Relaxed structures: P6/mmm ZrB2(10-11) on Fm-3m Li3Sb(111)

5 cells of ZrB2(10-11) on 4 of Li3Sb(111), with [1-543] along [10-1]; the film is strained by +2.9% and +1.0% in the plane and −0.2% along its normal. The learned potential PET-MAD placed the film on the substrate, for up to three pairs of terminations. DFT then relaxed up to 6 Å on each side of the interface, with the rest of the substrate held and the rest of the film rigid, and the same atoms of each slab alone.

The interface (60 B, 72 Li, 24 Sb and 30 Zr atoms), relaxed in r2SCAN+rVV10:
186
Lattice="-9.2287 0 0 4.6144 -7.9923 0 0 0 48" pbc="T T F"
Li 2.293 -4.01 6.779
Li -0.014 -0.013 6.779
Li -2.163 -6.582 7.204
Li -4.47 -2.586 7.204
Li 2.133 -6.767 7.312
Li -0.175 -2.771 7.312
Sb -4.688 -5.374 7.931
Sb -6.995 -1.378 7.931
Sb 0.051 -5.304 8.191
Sb -2.256 -1.308 8.191
Li -2.347 -4.027 8.816
Li -4.654 -0.03 8.816
Li -4.604 -7.988 9.217
Li -6.911 -3.992 9.217
Li 2.213 -6.719 10.018
Li -0.094 -2.723 10.018
Li -2.199 -6.615 10.069
Li -4.506 -2.619 10.069
Li -4.626 -5.342 10.88
Li -6.934 -1.346 10.88
Li 0.023 -5.318 10.979
Li -2.284 -1.322 10.979
Sb -2.307 -3.996 11.886
Sb 2.307 -3.996 11.886
Sb -4.614 0 11.886
Sb 0 0 11.886
Li -2.307 -6.66 12.828
Li 2.307 -6.66 12.828
Li -4.614 -2.664 12.828
Li 0 -2.664 12.828
Li -4.614 -5.328 13.77
Li 0 -5.328 13.77
Li -6.921 -1.332 13.77
Li -2.307 -1.332 13.77
Li -2.307 -3.996 14.712
Li 2.307 -3.996 14.712
Li -4.614 0 14.712
Li 0 0 14.712
Sb -2.307 -6.66 15.654
Sb 2.307 -6.66 15.654
Sb -4.614 -2.664 15.654
Sb 0 -2.664 15.654
Li -4.614 -5.328 16.596
Li 0 -5.328 16.596
Li -6.921 -1.332 16.596
Li -2.307 -1.332 16.596
Li -2.307 -3.996 17.538
Li 2.307 -3.996 17.538
Li -4.614 0 17.538
Li 0 0 17.538
Li -2.307 -6.66 18.48
Li 2.307 -6.66 18.48
Li -4.614 -2.664 18.48
Li 0 -2.664 18.48
Sb -4.614 -5.328 19.421
Sb 0 -5.328 19.421
Sb -6.921 -1.332 19.421
Sb -2.307 -1.332 19.421
Li -2.307 -3.996 20.363
Li 2.307 -3.996 20.363
Li -4.614 0 20.363
Li 0 0 20.363
Li -2.307 -6.66 21.305
Li 2.307 -6.66 21.305
Li -4.614 -2.664 21.305
Li 0 -2.664 21.305
Li -4.614 -5.328 22.247
Li 0 -5.328 22.247
Li -6.921 -1.332 22.247
Li -2.307 -1.332 22.247
Sb -2.353 -3.974 23.076
Sb -0.011 -0.032 23.122
Sb -6.878 -3.995 23.215
Sb -4.602 -0.022 23.233
Li 2.347 -6.714 24.013
Li -4.604 -2.658 23.988
Li -0.035 -2.707 23.998
Li -2.329 -6.69 24.17
Li -2.22 -1.228 24.927
Li -4.919 -5.387 25.238
Li 0.676 -5.092 25.245
Li -7.001 -2.056 25.571
Li -2.235 -4.143 25.685
Li 0.004 -0.062 25.877
Li -0.085 -7.865 26.049
Sb -0.161 -2.951 26.788
Sb 2.373 -6.718 26.892
Sb -2.7 -6.434 26.94
Li 2.059 -4.099 27.767
Sb -4.747 -2.39 27.787
Li -2.095 -1.195 27.775
Li -0.181 -5.782 27.864
Li -4.894 -5.111 28.219
Li -2.341 -3.635 28.302
Li 0.557 -1.05 28.363
Li -6.096 -0.086 28.505
B -4.055 -3.511 29.943
B 2.332 -4.956 30.017
B -1.363 -1.751 30.008
B -0.405 -6.602 30.06
B -7.761 -0.239 30.119
Zr 3.599 -7.256 30.247
Zr -2.755 -5.734 30.239
Zr -0.01 -4.027 30.278
Zr -6.517 -2.461 30.304
Zr -3.714 -0.823 30.279
B -2.399 -3.135 30.542
B 1.247 -6.28 30.61
B -5.188 -4.749 30.551
B 0.342 -1.498 30.612
B -1.495 -7.893 30.672
B -4.606 -5.729 32.034
B -1.842 -4.136 32.035
B 1.849 -7.303 32.065
B 0.914 -2.53 32.073
B -5.526 -0.925 32.067
Zr -4.23 -3.173 32.398
Zr -1.473 -1.574 32.443
Zr -3.323 -7.968 32.471
Zr -0.537 -6.358 32.463
Zr 2.225 -4.77 32.453
B 3.526 -7.019 32.756
B -2.934 -5.428 32.754
B -0.166 -3.827 32.766
B -6.62 -2.23 32.771
B -3.852 -0.63 32.766
B -2.371 -6.404 34.236
B 0.398 -4.807 34.239
B -6.054 -3.213 34.23
B -3.292 -1.617 34.23
B -0.526 -0.013 34.236
Zr 1.706 -7.067 34.596
Zr -4.754 -5.464 34.576
Zr -1.991 -3.871 34.579
Zr 0.782 -2.274 34.596
Zr -5.677 -0.673 34.594
B -3.462 -7.704 34.945
B -0.693 -6.106 34.945
B 2.075 -4.507 34.945
B -4.385 -2.909 34.945
B -1.616 -1.31 34.945
B -0.118 -7.101 36.388
B 2.65 -5.503 36.388
B -3.81 -3.905 36.388
B -1.041 -2.306 36.388
B -7.501 -0.708 36.388
Zr 3.939 -7.736 36.743
Zr -2.521 -6.137 36.743
Zr 0.248 -4.539 36.743
Zr -6.212 -2.94 36.743
Zr -3.444 -1.342 36.743
B 1.549 -6.792 37.097
B -4.911 -5.193 37.097
B -2.143 -3.595 37.097
B 0.626 -1.996 37.097
B -5.834 -0.398 37.097
B 2.118 -7.777 38.561
B -4.342 -6.179 38.561
B -1.573 -4.58 38.561
B 1.195 -2.982 38.561
B -5.265 -1.383 38.561
Zr -0.274 -6.83 38.869
Zr 2.494 -5.232 38.869
Zr -3.966 -3.633 38.869
Zr -1.197 -2.035 38.869
Zr -7.657 -0.436 38.869
B 3.789 -7.474 39.268
B -2.671 -5.875 39.268
B 0.098 -4.277 39.268
B -6.362 -2.678 39.268
B -3.594 -1.08 39.268
B -2.081 -6.895 40.818
B 0.688 -5.296 40.818
B -5.772 -3.698 40.818
B -3.004 -2.099 40.818
B -0.235 -0.501 40.818
Zr 1.977 -7.53 41.031
Zr -4.483 -5.932 41.031
Zr -1.715 -4.333 41.031
Zr 1.054 -2.735 41.031
Zr -5.406 -1.137 41.031
B -0.386 -6.633 41.279
B 2.383 -5.035 41.279
B -4.077 -3.436 41.279
B -1.309 -1.838 41.279
B -7.769 -0.239 41.279

The strained slab of P6/mmm ZrB2(10-11) alone (60 B and 30 Zr atoms), relaxed in r2SCAN+rVV10:
90
Lattice="-9.2287 0 0 4.6144 -7.9923 0 0 0 25.6" pbc="T T F"
B -0.476 -6.54 7.19
B 2.292 -4.942 7.19
B -4.168 -3.343 7.19
B -1.399 -1.745 7.19
B -7.859 -0.146 7.19
Zr 3.646 -7.277 7.402
Zr -2.814 -5.678 7.402
Zr -0.046 -4.08 7.402
Zr -6.506 -2.481 7.402
Zr -3.737 -0.883 7.402
B -1.539 -7.887 7.684
B 1.229 -6.289 7.684
B -5.23 -4.69 7.684
B -2.462 -3.092 7.684
B 0.306 -1.494 7.684
B 1.831 -7.335 9.174
B -4.63 -5.737 9.174
B -1.861 -4.139 9.174
B 0.908 -2.54 9.174
B -5.553 -0.942 9.174
Zr -3.328 -7.979 9.597
Zr -0.56 -6.381 9.597
Zr 2.209 -4.782 9.597
Zr -4.251 -3.184 9.597
Zr -1.482 -1.585 9.597
B 3.51 -7.036 9.89
B -2.95 -5.438 9.89
B -0.181 -3.839 9.89
B -6.641 -2.241 9.89
B -3.873 -0.642 9.89
B -2.382 -6.423 11.37
B 0.386 -4.824 11.37
B -6.074 -3.226 11.371
B -3.305 -1.627 11.37
B -0.537 -0.029 11.371
Zr 1.693 -7.086 11.722
Zr -4.767 -5.487 11.722
Zr -1.998 -3.889 11.722
Zr 0.77 -2.29 11.722
Zr -5.69 -0.692 11.722
B -3.475 -7.72 12.08
B -0.706 -6.121 12.08
B 2.062 -4.523 12.08
B -4.398 -2.924 12.08
B -1.629 -1.326 12.08
B -0.131 -7.117 13.523
B 2.637 -5.519 13.523
B -3.823 -3.92 13.523
B -1.054 -2.322 13.523
B -7.514 -0.723 13.523
Zr 3.926 -7.751 13.878
Zr -2.534 -6.153 13.878
Zr 0.235 -4.554 13.878
Zr -6.225 -2.956 13.878
Zr -3.457 -1.357 13.878
B 1.536 -6.807 14.232
B -4.924 -5.209 14.232
B -2.156 -3.611 14.232
B 0.613 -2.012 14.232
B -5.847 -0.414 14.232
B 2.105 -7.793 15.695
B -4.355 -6.194 15.695
B -1.587 -4.596 15.695
B 1.182 -2.997 15.695
B -5.278 -1.399 15.695
Zr -0.287 -6.846 16.004
Zr 2.481 -5.247 16.004
Zr -3.979 -3.649 16.004
Zr -1.21 -2.05 16.004
Zr -7.67 -0.452 16.004
B 3.776 -7.489 16.403
B -2.684 -5.891 16.403
B 0.085 -4.293 16.403
B -6.375 -2.694 16.403
B -3.607 -1.096 16.403
B -2.094 -6.91 17.953
B 0.675 -5.312 17.953
B -5.785 -3.713 17.953
B -3.017 -2.115 17.953
B -0.248 -0.516 17.953
Zr 1.964 -7.546 18.166
Zr -4.496 -5.948 18.166
Zr -1.728 -4.349 18.166
Zr 1.041 -2.751 18.166
Zr -5.419 -1.152 18.166
B -0.399 -6.649 18.414
B 2.37 -5.051 18.414
B -4.09 -3.452 18.414
B -1.322 -1.854 18.414
B -7.782 -0.255 18.414
